Relaxed structures: Fm-3m TaC(100) on Fd-3m NdPt2(100)

13 cells of TaC(100) on 4 of NdPt2(100), with [05-1] along [011]; the film is strained by −3.6% and −3.6% in the plane and +1.0% along its normal. The learned potential PET-MAD placed the film on the substrate, for up to three pairs of terminations. DFT then relaxed up to 6 Å on each side of the interface, with the rest of the substrate held and the rest of the film rigid, and the same atoms of each slab alone.

The interface (78 C, 24 Nd, 48 Pt and 78 Ta atoms), relaxed in r2SCAN+rVV10:
228
Lattice="10.9459 0 0 0 10.9459 0 0 0 38.4" pbc="T T F"
Nd 2.73 2.743 7.007
Nd 8.203 2.743 7.007
Nd 2.73 8.216 7.007
Nd 8.203 8.216 7.007
Pt 1.317 0.005 7.969
Pt 6.79 0.005 7.969
Pt 1.317 5.478 7.969
Pt 4.157 5.471 7.977
Pt 6.79 5.478 7.969
Pt 9.63 5.471 7.977
Pt 4.157 10.944 7.977
Pt 9.63 10.944 7.977
Nd 5.467 2.739 8.938
Nd 10.94 2.739 8.938
Nd 5.467 8.212 8.938
Nd 10.94 8.212 8.938
Pt 2.735 1.382 9.87
Pt 8.207 1.382 9.87
Pt 2.729 4.093 9.868
Pt 8.202 4.093 9.868
Pt 2.735 6.855 9.87
Pt 8.207 6.855 9.87
Pt 2.729 9.566 9.868
Pt 8.202 9.566 9.868
Nd 0.002 0.006 10.896
Nd 5.475 0.006 10.896
Nd 0.002 5.479 10.896
Nd 5.475 5.479 10.896
Pt 1.373 2.737 11.867
Pt 4.111 2.737 11.857
Pt 6.846 2.737 11.867
Pt 9.584 2.737 11.857
Pt 1.373 8.21 11.867
Pt 4.111 8.21 11.857
Pt 6.846 8.21 11.867
Pt 9.584 8.21 11.857
Nd 8.212 0.012 12.806
Nd 8.216 5.44 12.822
Nd 2.742 5.524 12.818
Nd 2.734 10.945 12.806
Pt 0.038 1.375 13.733
Pt 5.46 1.388 13.748
Pt 5.494 9.584 13.714
Pt 10.873 9.573 13.738
Pt 5.516 4.113 13.779
Pt 10.915 4.117 13.824
Pt 5.46 6.843 13.83
Pt 0.017 6.851 13.789
Nd 2.649 2.85 14.717
Nd 8.238 8.121 14.745
Nd 8.183 2.765 14.834
Nd 2.844 8.205 14.815
Pt 6.853 0.011 15.559
Pt 9.565 0.113 15.595
Pt 1.375 10.825 15.555
Pt 4.099 10.927 15.565
Pt 4.086 5.356 15.693
Pt 1.374 5.511 15.707
Pt 6.856 5.505 15.733
Pt 9.574 5.539 15.736
Nd 0.243 8.203 16.929
Nd 5.314 2.784 16.967
Nd 10.816 2.335 17.076
Nd 5.592 8.567 17.054
Pt 2.672 1.52 17.222
Pt 8.374 9.452 17.302
Pt 8.171 3.945 17.586
Pt 2.966 6.973 17.565
Pt 7.927 1.156 17.682
Pt 8.242 6.791 17.737
Pt 2.786 9.84 17.663
Pt 2.569 4.23 17.76
C 0.609 1.461 19.719
C 4.861 2.283 19.725
C 9.076 3.138 19.678
C 5.657 8.996 19.715
C 7.359 0.595 19.764
Ta 2.733 1.888 19.827
C 6.504 4.801 19.844
C 3.99 6.479 19.762
C 8.18 7.31 19.84
C 1.402 8.168 19.826
C 9.874 9.852 19.762
C 3.139 10.691 19.761
Ta 6.968 2.705 19.931
C 2.296 3.982 19.867
C 10.719 5.654 19.867
Ta 3.543 8.557 19.92
Ta 7.755 9.427 19.924
Ta 5.239 0.174 19.958
Ta 9.492 1.002 19.997
Ta 4.431 4.404 19.99
Ta 8.64 5.223 19.997
Ta 1.836 6.078 19.958
Ta 6.086 6.869 20.014
Ta 10.27 7.746 20.027
Ta 1.014 10.284 19.952
Ta 0.194 3.578 20.051
C 5.246 0.173 22.055
Ta 7.351 0.593 22.144
C 9.458 1.017 22.109
C 2.729 1.858 22.074
Ta 4.833 2.283 22.129
C 6.94 2.694 22.093
C 0.204 3.542 22.13
C 4.407 4.385 22.099
C 8.615 5.226 22.14
C 1.877 6.067 22.113
C 6.087 6.904 22.112
C 10.29 7.757 22.127
C 3.556 8.593 22.094
Ta 5.659 9.01 22.133
C 7.766 9.435 22.096
C 1.04 10.278 22.073
Ta 3.143 10.7 22.138
Ta 0.633 1.436 22.151
Ta 9.04 3.118 22.183
Ta 2.312 3.951 22.16
Ta 6.518 4.788 22.178
Ta 10.72 5.654 22.199
Ta 3.975 6.495 22.176
Ta 8.184 7.337 22.187
Ta 1.45 8.175 22.156
Ta 9.872 9.86 22.172
Ta 5.245 0.173 24.315
Ta 9.461 1.012 24.332
Ta 6.929 2.697 24.342
Ta 0.203 3.539 24.344
Ta 4.406 4.38 24.337
Ta 6.088 6.911 24.34
Ta 3.564 8.599 24.344
Ta 7.768 9.438 24.341
Ta 1.039 10.28 24.331
C 7.352 0.594 24.385
C 0.619 1.436 24.4
Ta 2.727 1.85 24.351
C 4.829 2.276 24.398
C 9.039 3.118 24.4
C 2.304 3.962 24.392
C 6.509 4.803 24.416
Ta 8.615 5.228 24.355
C 10.722 5.646 24.43
Ta 1.88 6.066 24.353
C 3.986 6.488 24.402
C 8.192 7.33 24.403
Ta 10.296 7.751 24.353
C 1.457 8.175 24.404
C 5.665 9.015 24.399
C 9.881 9.856 24.406
C 3.143 10.698 24.381
C 5.248 0.173 26.625
Ta 7.353 0.594 26.625
C 9.458 1.015 26.625
Ta 0.617 1.436 26.625
C 2.722 1.857 26.625
Ta 4.827 2.278 26.625
C 6.932 2.699 26.625
Ta 9.037 3.12 26.625
C 0.196 3.541 26.625
Ta 2.301 3.962 26.625
C 4.406 4.383 26.625
Ta 6.511 4.804 26.625
C 8.616 5.225 26.625
Ta 10.721 5.646 26.625
C 1.88 6.067 26.625
Ta 3.985 6.488 26.625
C 6.09 6.909 26.625
Ta 8.195 7.33 26.625
C 10.3 7.751 26.625
Ta 1.459 8.172 26.625
C 3.564 8.593 26.625
Ta 5.669 9.014 26.625
C 7.774 9.435 26.625
Ta 9.879 9.856 26.625
C 1.038 10.277 26.625
Ta 3.143 10.698 26.625
Ta 5.246 0.174 28.82
Ta 9.456 1.016 28.82
Ta 2.72 1.858 28.82
Ta 6.93 2.7 28.82
Ta 0.194 3.542 28.82
Ta 4.404 4.384 28.82
Ta 8.614 5.226 28.82
Ta 1.878 6.068 28.82
Ta 6.088 6.91 28.82
Ta 10.298 7.752 28.82
Ta 3.562 8.594 28.82
Ta 7.772 9.436 28.82
Ta 1.036 10.278 28.82
C 7.349 0.595 28.9
C 0.614 1.436 28.9
C 4.824 2.279 28.9
C 9.034 3.12 28.9
C 2.297 3.962 28.9
C 6.507 4.804 28.9
C 10.717 5.646 28.9
C 3.982 6.488 28.9
C 8.191 7.33 28.9
C 1.456 8.172 28.9
C 5.665 9.014 28.9
C 9.876 9.857 28.9
C 3.139 10.698 28.9
Ta 7.355 0.598 30.982
Ta 0.619 1.44 30.982
Ta 4.83 2.282 30.982
Ta 9.039 3.124 30.982
Ta 2.304 3.966 30.982
Ta 6.513 4.808 30.982
Ta 10.723 5.65 30.982
Ta 3.987 6.492 30.982
Ta 8.197 7.334 30.982
Ta 1.462 8.176 30.982
Ta 5.671 9.018 30.982
Ta 9.881 9.86 30.982
Ta 3.145 10.702 30.982
C 5.25 0.176 31.245
C 9.46 1.018 31.245
C 2.724 1.86 31.245
C 6.934 2.702 31.245
C 0.199 3.544 31.245
C 4.408 4.386 31.245
C 8.618 5.228 31.245
C 1.882 6.07 31.245
C 6.092 6.912 31.245
C 10.302 7.754 31.245
C 3.566 8.596 31.245
C 7.776 9.438 31.245
C 1.04 10.28 31.245

The strained slab of Fm-3m TaC(100) alone (78 C and 78 Ta atoms), relaxed in r2SCAN+rVV10:
156
Lattice="10.9459 0 0 0 10.9459 0 0 0 25.6" pbc="T T F"
C 7.344 0.587 7.079
C 0.608 1.429 7.079
C 4.818 2.271 7.079
C 9.028 3.112 7.079
C 2.292 3.954 7.079
C 6.502 4.796 7.079
C 10.712 5.638 7.079
C 3.976 6.48 7.079
C 8.186 7.322 7.079
C 1.45 8.164 7.079
C 5.66 9.006 7.079
C 9.87 9.848 7.079
C 3.134 10.69 7.079
Ta 5.239 0.166 7.314
Ta 9.449 1.008 7.314
Ta 2.713 1.849 7.314
Ta 6.923 2.692 7.314
Ta 0.187 3.534 7.314
Ta 4.397 4.375 7.314
Ta 8.607 5.217 7.314
Ta 1.871 6.059 7.314
Ta 6.081 6.901 7.314
Ta 10.291 7.744 7.314
Ta 3.555 8.585 7.314
Ta 7.765 9.428 7.314
Ta 1.029 10.27 7.314
C 5.239 0.166 9.407
C 9.45 1.008 9.407
C 2.713 1.849 9.407
C 6.923 2.692 9.407
C 0.188 3.534 9.407
C 4.397 4.375 9.407
C 8.607 5.217 9.407
C 1.871 6.059 9.407
C 6.082 6.901 9.407
C 10.291 7.744 9.407
C 3.555 8.585 9.407
C 7.766 9.428 9.407
C 1.03 10.27 9.407
Ta 7.344 0.587 9.474
Ta 0.608 1.429 9.474
Ta 4.818 2.271 9.474
Ta 9.028 3.112 9.474
Ta 2.292 3.954 9.474
Ta 6.502 4.796 9.474
Ta 10.712 5.638 9.474
Ta 3.976 6.48 9.474
Ta 8.186 7.322 9.474
Ta 1.45 8.165 9.474
Ta 5.66 9.007 9.474
Ta 9.87 9.848 9.474
Ta 3.134 10.691 9.474
Ta 5.24 0.166 11.636
Ta 9.45 1.008 11.636
Ta 2.714 1.85 11.636
Ta 6.924 2.692 11.636
Ta 0.188 3.534 11.636
Ta 4.398 4.376 11.636
Ta 8.608 5.218 11.636
Ta 1.872 6.06 11.636
Ta 6.082 6.902 11.636
Ta 10.292 7.744 11.636
Ta 3.556 8.586 11.636
Ta 7.766 9.428 11.636
Ta 1.03 10.27 11.636
C 7.345 0.587 11.714
C 0.609 1.429 11.714
C 4.819 2.271 11.714
C 9.029 3.113 11.714
C 2.293 3.955 11.714
C 6.503 4.797 11.714
C 10.713 5.639 11.714
C 3.977 6.481 11.714
C 8.187 7.323 11.714
C 1.451 8.165 11.714
C 5.661 9.007 11.714
C 9.871 9.849 11.714
C 3.135 10.691 11.714
C 5.239 0.165 13.933
Ta 7.344 0.586 13.933
C 9.449 1.007 13.933
Ta 0.608 1.428 13.933
C 2.713 1.849 13.933
Ta 4.818 2.27 13.933
C 6.923 2.691 13.933
Ta 9.028 3.112 13.933
C 0.187 3.533 13.933
Ta 2.292 3.954 13.933
C 4.397 4.375 13.933
Ta 6.502 4.796 13.933
C 8.607 5.217 13.933
Ta 10.712 5.638 13.933
C 1.871 6.059 13.933
Ta 3.976 6.48 13.933
C 6.081 6.901 13.933
Ta 8.186 7.322 13.933
C 10.291 7.743 13.933
Ta 1.45 8.164 13.933
C 3.555 8.585 13.933
Ta 5.66 9.006 13.933
C 7.765 9.427 13.933
Ta 9.87 9.848 13.933
C 1.029 10.269 13.933
Ta 3.134 10.69 13.933
Ta 5.237 0.167 16.128
Ta 9.447 1.009 16.128
Ta 2.711 1.851 16.128
Ta 6.921 2.693 16.128
Ta 0.185 3.535 16.128
Ta 4.396 4.377 16.128
Ta 8.605 5.219 16.128
Ta 1.869 6.061 16.128
Ta 6.08 6.903 16.128
Ta 10.29 7.745 16.128
Ta 3.553 8.587 16.128
Ta 7.763 9.429 16.128
Ta 1.028 10.271 16.128
C 7.341 0.587 16.208
C 0.605 1.429 16.208
C 4.815 2.271 16.208
C 9.025 3.113 16.208
C 2.289 3.955 16.208
C 6.499 4.797 16.208
C 10.709 5.639 16.208
C 3.973 6.481 16.208
C 8.183 7.323 16.208
C 1.447 8.165 16.208
C 5.657 9.007 16.208
C 9.867 9.849 16.208
C 3.131 10.691 16.208
Ta 7.347 0.591 18.29
Ta 0.611 1.433 18.29
Ta 4.821 2.275 18.29
Ta 9.031 3.117 18.29
Ta 2.295 3.959 18.29
Ta 6.505 4.801 18.29
Ta 10.715 5.643 18.29
Ta 3.979 6.485 18.29
Ta 8.189 7.327 18.29
Ta 1.453 8.169 18.29
Ta 5.663 9.011 18.29
Ta 9.873 9.852 18.29
Ta 3.137 10.694 18.29
C 5.242 0.169 18.553
C 9.452 1.011 18.553
C 2.716 1.853 18.553
C 6.926 2.695 18.553
C 0.19 3.537 18.553
C 4.4 4.379 18.553
C 8.61 5.221 18.553
C 1.874 6.063 18.553
C 6.084 6.905 18.553
C 10.294 7.747 18.553
C 3.558 8.589 18.553
C 7.768 9.431 18.553
C 1.032 10.273 18.553

The interface (78 C, 24 Nd, 48 Pt and 78 Ta atoms), relaxed in r2SCAN+rVV10:
228
Lattice="10.9459 0 0 0 10.9459 0 0 0 38.4" pbc="T T F"
Pt 4.433 5.462 6.797
Pt 9.906 5.462 6.797
Pt 4.433 10.934 6.797
Pt 9.906 10.934 6.797
Nd 0.176 2.744 7.098
Nd 5.649 2.744 7.098
Nd 0.176 8.217 7.098
Nd 5.649 8.217 7.098
Pt 2.649 4.12 8.343
Pt 8.122 4.12 8.343
Pt 2.649 9.593 8.343
Pt 8.122 9.593 8.343
Pt 2.665 1.347 8.352
Pt 8.138 1.347 8.352
Pt 2.665 6.82 8.352
Pt 8.138 6.82 8.352
Nd 0.072 0.005 9.306
Nd 5.545 0.005 9.306
Nd 0.072 5.479 9.306
Nd 5.545 5.479 9.306
Pt 1.345 2.734 10.291
Pt 4.096 2.741 10.263
Pt 6.818 2.734 10.291
Pt 9.569 2.741 10.263
Pt 1.345 8.207 10.291
Pt 4.096 8.214 10.263
Pt 6.818 8.207 10.291
Pt 9.569 8.214 10.263
Nd 2.773 5.471 11.251
Nd 8.246 5.471 11.251
Nd 2.773 10.944 11.251
Nd 8.246 10.944 11.251
Pt 0 1.368 12.263
Pt 5.473 1.368 12.263
Pt 0 4.105 12.263
Pt 5.473 4.105 12.263
Pt 0 6.841 12.263
Pt 5.473 6.841 12.263
Pt 0 9.578 12.263
Pt 5.473 9.578 12.263
Nd 2.712 8.246 13.15
Nd 2.799 2.711 13.197
Nd 8.184 2.722 13.25
Nd 8.199 8.205 13.208
Pt 4.028 5.476 14.002
Pt 4.043 0.009 14.138
Pt 1.273 5.487 14.144
Pt 9.47 5.515 14.135
Pt 9.505 10.922 14.118
Pt 1.295 0.043 14.183
Pt 6.782 0.022 14.349
Pt 6.717 5.33 14.256
Nd 0.047 2.704 15.149
Nd 10.924 8.113 15.137
Nd 5.487 8.308 15.065
Nd 5.63 2.717 15.386
Pt 2.805 6.924 15.829
Pt 2.753 4.106 15.853
Pt 7.964 6.819 16.03
Pt 2.619 9.604 16.026
Pt 2.713 1.458 16.081
Pt 8.334 4.048 16.113
Pt 8.324 9.482 16.108
Pt 8.415 1.354 16.16
Nd 5.222 5.783 17.261
Nd 10.94 10.591 17.313
Nd 0.638 5.471 17.36
Nd 4.74 10.871 17.423
Pt 9.472 7.713 17.925
Pt 9.907 2.786 17.958
Pt 3.84 3.199 17.985
Pt 2.725 8.061 18.139
C 0.96 5.45 19.916
C 5.187 6.271 19.879
C 8.549 0.398 19.986
C 1.812 1.234 19.981
C 6.035 2.046 20.006
C 10.233 2.927 20.023
C 3.503 3.74 19.999
C 7.696 4.601 19.951
C 9.389 7.134 19.962
C 6.879 8.821 19.996
C 0.146 9.698 19.959
C 4.365 10.493 19.968
Ta 8.09 2.483 20.145
Ta 1.399 3.309 20.134
Ta 9.768 5.019 20.142
Ta 3.083 5.851 20.096
Ta 7.29 6.716 20.146
Ta 0.545 7.604 20.065
Ta 4.809 8.396 20.118
Ta 2.249 10.114 20.148
Ta 10.65 0.838 20.206
Ta 3.919 1.618 20.211
Ta 5.631 4.135 20.15
C 2.665 7.975 20.154
Ta 8.955 9.284 20.161
Ta 6.482 10.916 20.24
C 3.08 5.866 22.24
C 0.551 7.555 22.245
C 10.66 0.829 22.305
C 3.92 1.657 22.318
C 8.136 2.501 22.282
Ta 10.238 2.939 22.333
C 1.395 3.345 22.256
Ta 3.501 3.769 22.338
C 5.602 4.175 22.271
Ta 7.703 4.599 22.34
C 9.815 5.031 22.252
Ta 0.978 5.453 22.275
Ta 5.185 6.27 22.3
C 7.295 6.707 22.252
Ta 9.411 7.13 22.328
Ta 2.654 7.962 22.309
C 4.771 8.381 22.258
C 8.979 9.236 22.285
Ta 0.135 9.664 22.314
C 2.24 10.072 22.277
Ta 4.343 10.49 22.338
C 6.452 10.915 22.311
Ta 8.565 0.399 22.378
Ta 1.814 1.232 22.368
Ta 6.027 2.082 22.365
Ta 6.877 8.808 22.361
Ta 10.66 0.816 24.524
Ta 3.921 1.658 24.531
Ta 8.136 2.496 24.522
Ta 1.395 3.344 24.506
Ta 5.61 4.19 24.514
Ta 9.813 5.025 24.502
Ta 3.079 5.868 24.513
Ta 7.289 6.711 24.498
Ta 0.555 7.55 24.532
Ta 4.762 8.39 24.524
Ta 8.969 9.231 24.517
Ta 2.244 10.075 24.529
Ta 6.445 10.91 24.524
C 8.553 0.391 24.595
C 1.816 1.235 24.592
C 6.028 2.077 24.591
C 10.235 2.921 24.57
C 3.503 3.762 24.565
C 7.71 4.605 24.584
C 0.973 5.448 24.573
C 5.184 6.287 24.574
C 9.394 7.129 24.559
C 2.658 7.971 24.56
C 6.867 8.81 24.59
C 0.134 9.656 24.582
C 4.346 10.496 24.59
Ta 8.553 0.394 26.797
C 10.657 0.815 26.797
Ta 1.816 1.236 26.797
C 3.921 1.656 26.797
Ta 6.027 2.077 26.797
C 8.132 2.498 26.797
Ta 10.236 2.919 26.797
C 1.395 3.341 26.797
Ta 3.501 3.761 26.797
C 5.606 4.183 26.797
Ta 7.71 4.604 26.797
C 9.815 5.024 26.797
Ta 0.974 5.445 26.797
C 3.079 5.867 26.797
Ta 5.184 6.287 26.797
C 7.289 6.708 26.797
Ta 9.394 7.13 26.797
C 0.553 7.551 26.797
Ta 2.659 7.971 26.797
C 4.763 8.393 26.797
Ta 6.868 8.813 26.797
C 8.973 9.235 26.797
Ta 0.132 9.655 26.797
C 2.237 10.076 26.797
Ta 4.343 10.497 26.797
C 6.447 10.918 26.797
Ta 10.656 0.816 28.992
Ta 3.92 1.658 28.992
Ta 8.13 2.5 28.992
Ta 1.394 3.342 28.992
Ta 5.604 4.184 28.992
Ta 9.814 5.026 28.992
Ta 3.078 5.868 28.992
Ta 7.288 6.71 28.992
Ta 0.552 7.552 28.992
Ta 4.762 8.394 28.992
Ta 8.972 9.236 28.992
Ta 2.236 10.078 28.992
Ta 6.446 10.92 28.992
C 8.549 0.394 29.073
C 1.813 1.236 29.073
C 6.023 2.078 29.073
C 10.233 2.92 29.073
C 3.497 3.762 29.073
C 7.707 4.604 29.073
C 0.971 5.446 29.073
C 5.181 6.288 29.073
C 9.391 7.13 29.073
C 2.655 7.972 29.073
C 6.865 8.814 29.073
C 0.129 9.656 29.073
C 4.339 10.498 29.073
Ta 8.555 0.398 31.155
Ta 1.819 1.24 31.155
Ta 6.029 2.082 31.155
Ta 10.239 2.924 31.155
Ta 3.503 3.766 31.155
Ta 7.713 4.608 31.155
Ta 0.977 5.45 31.155
Ta 5.187 6.292 31.155
Ta 9.397 7.134 31.155
Ta 2.661 7.976 31.155
Ta 6.871 8.818 31.155
Ta 0.135 9.66 31.155
Ta 4.345 10.502 31.155
C 10.66 0.818 31.418
C 3.924 1.66 31.418
C 8.134 2.502 31.418
C 1.398 3.344 31.418
C 5.608 4.186 31.418
C 9.818 5.028 31.418
C 3.082 5.87 31.418
C 7.292 6.712 31.418
C 0.556 7.554 31.418
C 4.766 8.396 31.418
C 8.976 9.238 31.418
C 2.24 10.08 31.418
C 6.45 10.922 31.418

The interface (78 C, 24 Nd, 48 Pt and 78 Ta atoms), relaxed in r2SCAN+rVV10:
228
Lattice="10.9459 0 0 0 10.9459 0 0 0 38.4" pbc="T T F"
Pt 4.166 0 7.032
Pt 9.639 0 7.032
Pt 1.31 5.471 7.029
Pt 4.166 5.473 7.032
Pt 6.783 5.471 7.029
Pt 9.639 5.473 7.032
Pt 1.31 10.944 7.029
Pt 6.783 10.944 7.029
Nd 0.005 2.741 7.3
Nd 5.478 2.741 7.3
Nd 0.005 8.214 7.3
Nd 5.478 8.214 7.3
Pt 2.738 1.377 8.883
Pt 8.211 1.377 8.883
Pt 2.736 4.089 8.876
Pt 8.209 4.089 8.876
Pt 2.738 6.85 8.883
Pt 8.211 6.85 8.883
Pt 2.736 9.562 8.876
Pt 8.209 9.562 8.876
Nd 0 0.001 9.698
Nd 5.473 0.001 9.698
Nd 0 5.474 9.698
Nd 5.473 5.474 9.698
Pt 1.364 2.733 10.795
Pt 4.118 2.737 10.788
Pt 6.837 2.733 10.795
Pt 9.591 2.737 10.788
Pt 1.364 8.206 10.795
Pt 4.118 8.21 10.788
Pt 6.837 8.206 10.795
Pt 9.591 8.21 10.788
Nd 2.736 5.471 11.734
Nd 8.209 5.471 11.734
Nd 2.736 10.944 11.734
Nd 8.209 10.944 11.734
Pt 0.002 1.378 12.679
Pt 5.48 1.358 12.691
Pt 0.018 4.122 12.72
Pt 5.473 4.093 12.696
Pt 5.481 6.829 12.726
Pt 0.006 6.854 12.713
Pt 5.456 9.554 12.679
Pt 10.943 9.573 12.706
Nd 8.214 2.746 13.635
Nd 2.726 2.752 13.676
Nd 2.765 8.187 13.735
Nd 8.231 8.2 13.666
Pt 1.369 0.046 14.578
Pt 9.58 0.073 14.623
Pt 4.076 5.394 14.621
Pt 6.866 5.395 14.643
Pt 9.55 5.54 14.636
Pt 6.824 10.84 14.611
Pt 4.078 10.897 14.558
Pt 1.387 5.564 14.661
Nd 5.537 2.628 15.497
Nd 10.846 2.805 15.505
Nd 5.617 8.097 15.586
Nd 10.908 8.279 15.599
Pt 2.813 1.468 16.507
Pt 2.644 9.512 16.538
Pt 8.087 1.311 16.561
Pt 8.304 9.545 16.563
Pt 8.31 4.03 16.677
Pt 2.664 4.077 16.654
Pt 8.153 6.818 16.741
Pt 2.912 6.901 16.69
Nd 0.326 0.137 17.294
Nd 5.395 5.338 17.27
Nd 0.024 5.431 17.293
Nd 5.182 10.882 17.286
Ta 8.638 8.575 18.946
Ta 7.805 1.832 19.01
C 5.739 1.38 19.584
C 7.369 3.897 19.582
C 9.096 6.515 19.617
C 10.691 9.031 19.591
C 4.051 9.848 19.593
C 1.453 0.579 19.663
C 9.845 2.223 19.697
C 3.158 3.1 19.715
C 0.619 4.801 19.697
C 4.885 5.616 19.707
C 2.34 7.319 19.661
C 6.628 8.17 19.74
Ta 1.06 2.684 19.818
Ta 9.431 4.287 19.842
Ta 2.744 5.199 19.778
Ta 4.439 7.739 19.778
Ta 1.939 9.42 19.78
C 8.22 10.669 19.79
Ta 3.55 1.014 19.853
Ta 5.28 3.454 19.864
Ta 7.052 6.111 19.857
Ta 0.22 6.982 19.902
Ta 10.228 0.148 20.011
Ta 6.209 10.224 19.981
C 2.752 5.209 21.945
C 4.45 7.731 21.946
Ta 1.473 0.558 22.024
C 3.589 0.995 21.981
C 1.056 2.68 21.963
Ta 3.177 3.105 22.043
C 5.281 3.515 21.974
Ta 7.381 3.909 22.045
C 9.476 4.367 21.979
Ta 0.625 4.8 21.996
Ta 4.876 5.626 21.982
C 6.977 6.039 21.986
Ta 9.076 6.492 22.046
C 0.227 6.899 22.002
Ta 2.333 7.319 22.037
C 1.912 9.418 21.958
Ta 4.024 9.84 22.02
C 6.126 10.245 22.046
C 10.32 0.159 22.063
Ta 5.74 1.414 22.051
C 7.803 1.829 22.078
Ta 9.858 2.261 22.078
Ta 6.589 8.148 22.07
C 8.648 8.577 22.099
Ta 10.719 8.989 22.074
Ta 8.221 10.678 22.095
Ta 10.333 0.157 24.24
Ta 3.594 0.998 24.197
Ta 1.067 2.679 24.207
Ta 5.273 3.524 24.206
Ta 9.49 4.365 24.207
Ta 2.753 5.203 24.213
Ta 6.962 6.043 24.209
Ta 0.23 6.887 24.217
Ta 4.442 7.724 24.208
Ta 1.912 9.418 24.206
Ta 6.114 10.25 24.233
C 1.49 0.575 24.299
C 5.696 1.413 24.303
Ta 7.802 1.838 24.309
C 9.906 2.26 24.311
C 3.173 3.099 24.297
C 7.381 3.94 24.292
C 0.649 4.787 24.295
C 4.858 5.623 24.294
C 9.07 6.467 24.3
C 2.333 7.311 24.289
C 6.543 8.149 24.313
Ta 8.645 8.571 24.313
C 10.755 8.995 24.309
C 4.015 9.834 24.291
C 8.223 10.677 24.332
C 10.33 0.151 26.53
Ta 1.489 0.572 26.53
C 3.594 0.993 26.53
Ta 5.699 1.414 26.53
C 7.804 1.835 26.53
Ta 9.909 2.256 26.53
C 1.068 2.677 26.53
Ta 3.173 3.098 26.53
C 5.278 3.519 26.53
Ta 7.383 3.94 26.53
C 9.488 4.361 26.53
Ta 0.647 4.782 26.53
C 2.752 5.203 26.53
Ta 4.857 5.624 26.53
C 6.962 6.045 26.53
Ta 9.067 6.466 26.53
C 0.226 6.887 26.53
Ta 2.331 7.308 26.53
C 4.436 7.729 26.53
Ta 6.541 8.15 26.53
C 8.646 8.571 26.53
Ta 10.751 8.992 26.53
C 1.91 9.413 26.53
Ta 4.015 9.834 26.53
C 6.12 10.255 26.53
Ta 8.225 10.676 26.53
Ta 10.328 0.152 28.725
Ta 3.592 0.994 28.725
Ta 7.802 1.836 28.725
Ta 1.067 2.678 28.725
Ta 5.277 3.52 28.725
Ta 9.486 4.362 28.725
Ta 2.75 5.204 28.725
Ta 6.96 6.046 28.725
Ta 0.225 6.888 28.725
Ta 4.434 7.73 28.725
Ta 8.644 8.572 28.725
Ta 1.908 9.414 28.725
Ta 6.119 10.256 28.725
C 1.486 0.573 28.805
C 5.696 1.415 28.805
C 9.906 2.257 28.805
C 3.17 3.099 28.805
C 7.38 3.941 28.805
C 0.644 4.782 28.805
C 4.854 5.625 28.805
C 9.064 6.466 28.805
C 2.328 7.308 28.805
C 6.538 8.15 28.805
C 10.748 8.992 28.805
C 4.012 9.835 28.805
C 8.222 10.677 28.805
Ta 1.492 0.576 30.887
Ta 5.702 1.418 30.887
Ta 9.912 2.26 30.887
Ta 3.176 3.102 30.887
Ta 7.386 3.944 30.887
Ta 0.65 4.786 30.887
Ta 4.86 5.628 30.887
Ta 9.07 6.47 30.887
Ta 2.334 7.312 30.887
Ta 6.544 8.154 30.887
Ta 10.754 8.996 30.887
Ta 4.018 9.838 30.887
Ta 8.228 10.68 30.887
C 10.333 0.154 31.151
C 3.597 0.996 31.151
C 7.807 1.838 31.151
C 1.071 2.68 31.151
C 5.281 3.522 31.151
C 9.491 4.364 31.151
C 2.755 5.206 31.151
C 6.965 6.048 31.151
C 0.229 6.89 31.151
C 4.439 7.732 31.151
C 8.649 8.574 31.151
C 1.913 9.416 31.151
C 6.123 10.258 31.151
